Relaxed surfaces of GaSbPd6 (P4/mmm)

Miller indices refer to the conventional cell with roughly a = 3.9 Å, c = 7.9 Å. A slab's termination, or an adsorbate's site, needn't be the most stable one. Unless it was free, the lattice is the bulk crystal's, which may come from another functional.

A (112) slab (5 Ga, 30 Pd and 5 Sb atoms), relaxed in r2SCAN with the first 8 atoms held:
40
Lattice="5.5998 0 0 0 9.6551 0 0 0 23.4723" pbc="T T F"
Pd 0 4.783 11.736
Ga 2.8 4.783 11.736
Pd 1.4 7.149 11.702
Pd 4.2 7.149 11.702
Sb 0 9.611 11.736
Pd 2.8 9.611 11.736
Pd 1.4 2.418 11.771
Pd 4.2 2.418 11.771
Pd 2.8 3.224 7.146
Pd 1.417 0.729 7.163
Pd 4.182 0.729 7.163
Sb 0 3.238 7.199
Pd 1.403 5.684 7.247
Pd 4.197 5.684 7.247
Pd 0 8.017 7.241
Ga 2.8 7.986 7.32
Pd 0 1.588 9.448
Sb 2.8 1.595 9.388
Pd 1.399 8.78 9.449
Pd 4.201 8.78 9.449
Pd 1.402 4.034 9.483
Pd 4.198 4.034 9.483
Ga 0 6.398 9.464
Pd 2.8 6.398 9.481
Pd 1.399 0.786 14.023
Pd 4.201 0.786 14.023
Ga 0 3.168 14.008
Pd 2.8 3.169 13.991
Pd 1.402 5.533 13.989
Pd 4.198 5.533 13.989
Pd 0 7.979 14.024
Sb 2.8 7.971 14.085
Pd 0 1.55 16.232
Ga 2.8 1.58 16.153
Pd 1.403 3.883 16.226
Pd 4.197 3.883 16.226
Sb 0 6.329 16.274
Pd 2.8 6.343 16.327
Pd 1.417 8.838 16.31
Pd 4.182 8.838 16.31

A (113) slab (12 Ga, 72 Pd and 12 Sb atoms), relaxed in r2SCAN with the first 36 atoms held:
96
Lattice="5.5998 0 0 0 23.0146 0 0 0 25.7625" pbc="T T F"
Pd 0 10.108 10.967
Sb 2.8 10.108 10.967
Sb 0 21.615 10.967
Pd 2.8 21.615 10.967
Pd 1.4 1.007 11.489
Pd 4.2 1.007 11.489
Pd 1.4 12.514 11.489
Pd 4.2 12.514 11.489
Pd 0 3.332 11.924
Ga 2.8 3.332 11.924
Ga 0 14.84 11.924
Pd 2.8 14.84 11.924
Pd 1.4 5.658 12.359
Pd 4.2 5.658 12.359
Pd 1.4 17.165 12.359
Pd 4.2 17.165 12.359
Sb 0 8.064 12.881
Pd 2.8 8.064 12.881
Pd 0 19.571 12.881
Sb 2.8 19.571 12.881
Pd 1.4 10.47 13.403
Pd 4.2 10.47 13.403
Pd 1.4 21.978 13.403
Pd 4.2 21.978 13.403
Ga 0 1.288 13.838
Pd 2.8 1.288 13.838
Pd 0 12.796 13.838
Ga 2.8 12.796 13.838
Pd 1.4 3.614 14.273
Pd 4.2 3.614 14.273
Pd 1.4 15.121 14.273
Pd 4.2 15.121 14.273
Pd 0 6.02 14.795
Sb 2.8 6.02 14.795
Sb 0 17.528 14.795
Pd 2.8 17.528 14.795
Pd 2.8 2.719 7.303
Sb 0 2.986 7.296
Pd 1.413 5.198 7.729
Pd 4.187 5.198 7.729
Pd 1.399 16.808 7.909
Pd 4.201 16.808 7.909
Pd 0 7.451 8.145
Pd 2.8 19.08 8.087
Ga 2.8 7.455 8.226
Ga 0 18.947 8.222
Pd 1.414 9.744 8.567
Pd 4.186 9.744 8.567
Pd 1.356 21.307 8.576
Pd 4.244 21.307 8.576
Pd 0 0.753 8.896
Sb 2.8 0.561 9.006
Pd 2.8 12.116 9.055
Sb 0 12.196 9.08
Pd 1.401 14.493 9.501
Pd 4.199 14.493 9.501
Pd 1.405 3.076 9.623
Pd 4.195 3.076 9.623
Ga 0 5.374 10.037
Pd 2.8 5.387 10.044
Ga 2.8 16.748 10.058
Pd 0 16.754 10.144
Pd 1.403 19.169 10.431
Pd 4.197 19.169 10.431
Pd 1.393 7.704 10.472
Pd 4.206 7.704 10.472
Pd 1.397 8.466 15.331
Pd 4.203 8.466 15.331
Pd 1.406 19.931 15.291
Pd 4.193 19.931 15.291
Pd 2.8 10.882 15.619
Ga 0 10.887 15.705
Pd 0 22.248 15.718
Ga 2.8 22.261 15.725
Pd 1.395 1.544 16.139
Pd 4.205 1.544 16.139
Pd 1.399 13.143 16.262
Pd 4.201 13.143 16.262
Sb 2.8 15.439 16.683
Pd 0 15.519 16.707
Sb 0 4.06 16.756
Pd 2.8 3.868 16.867
Pd 1.444 6.328 17.186
Pd 4.156 6.328 17.186
Pd 1.386 17.891 17.195
Pd 4.214 17.891 17.195
Ga 2.8 8.689 17.54
Ga 0 20.18 17.536
Pd 2.8 20.185 17.618
Pd 0 8.555 17.676
Pd 1.401 10.828 17.854
Pd 4.199 10.828 17.854
Pd 1.387 22.437 18.033
Pd 4.212 22.437 18.033
Sb 2.8 1.635 18.467
Pd 0 1.902 18.46

A (111) slab (8 Ga, 48 Pd and 8 Sb atoms), relaxed in r2SCAN with the first 20 atoms held:
64
Lattice="5.5998 0 0 0 16.6976 0 0 0 24.831" pbc="T T F"
Pd 0 6.471 11.097
Ga 2.8 6.471 11.097
Ga 0 14.82 11.097
Pd 2.8 14.82 11.097
Pd 1.4 4.205 11.776
Pd 4.2 4.205 11.776
Pd 1.4 12.554 11.776
Pd 4.2 12.554 11.776
Sb 0 1.827 12.416
Pd 2.8 1.827 12.416
Pd 0 10.176 12.416
Sb 2.8 10.176 12.416
Pd 1.4 7.798 13.055
Pd 4.2 7.798 13.055
Pd 1.4 16.147 13.055
Pd 4.2 16.147 13.055
Ga 0 5.532 13.734
Pd 2.8 5.532 13.734
Pd 0 13.881 13.734
Ga 2.8 13.881 13.734
Sb 0 3.518 7.246
Pd 2.8 3.63 7.151
Pd 1.431 1.262 7.82
Pd 4.169 1.262 7.82
Pd 1.376 9.565 7.934
Pd 4.224 9.565 7.934
Pd 0 15.747 8.521
Pd 2.8 7.353 8.625
Ga 2.8 15.73 8.601
Ga 0 7.43 8.659
Pd 1.378 5.127 9.051
Pd 4.221 5.127 9.051
Pd 1.404 13.528 9.151
Pd 4.195 13.528 9.151
Sb 0 11.216 9.627
Sb 2.8 2.789 9.74
Pd 2.8 11.173 9.72
Pd 0 2.756 9.814
Pd 1.4 0.395 10.442
Pd 4.2 0.395 10.442
Pd 1.405 8.791 10.494
Pd 4.195 8.791 10.494
Pd 1.395 3.211 14.337
Pd 4.205 3.211 14.337
Pd 1.4 11.608 14.389
Pd 4.2 11.608 14.389
Pd 2.8 9.247 15.017
Pd 0 0.83 15.111
Sb 0 9.214 15.091
Sb 2.8 0.787 15.204
Pd 1.395 15.172 15.68
Pd 4.204 15.172 15.68
Pd 1.422 6.876 15.78
Pd 4.178 6.876 15.78
Pd 0 4.649 16.206
Ga 2.8 4.573 16.172
Ga 0 12.97 16.23
Pd 2.8 12.953 16.31
Pd 1.424 2.438 16.897
Pd 4.176 2.438 16.897
Pd 1.369 10.741 17.011
Pd 4.231 10.741 17.011
Sb 2.8 8.485 17.585
Pd 0 8.373 17.68

A (001) slab (2 Ga, 12 Pd and 2 Sb atoms), relaxed in r2SCAN with the first 8 atoms held:
16
Lattice="3.9597 0 0 0 3.9597 0 0 0 27.985" pbc="T T F"
Ga 0 0 11.073
Pd 1.98 1.98 11.073
Pd 1.98 0 12.98
Pd 0 1.98 12.98
Sb 0 0 15.005
Pd 1.98 1.98 15.005
Pd 1.98 0 17.031
Pd 0 1.98 17.031
Sb 0 0 7.216
Pd 1.98 1.98 7.151
Pd 1.98 0 9.167
Pd 0 1.98 9.167
Pd 1.98 1.98 18.906
Ga 0 0 19.048
Pd 1.98 0 20.757
Pd 0 1.98 20.757
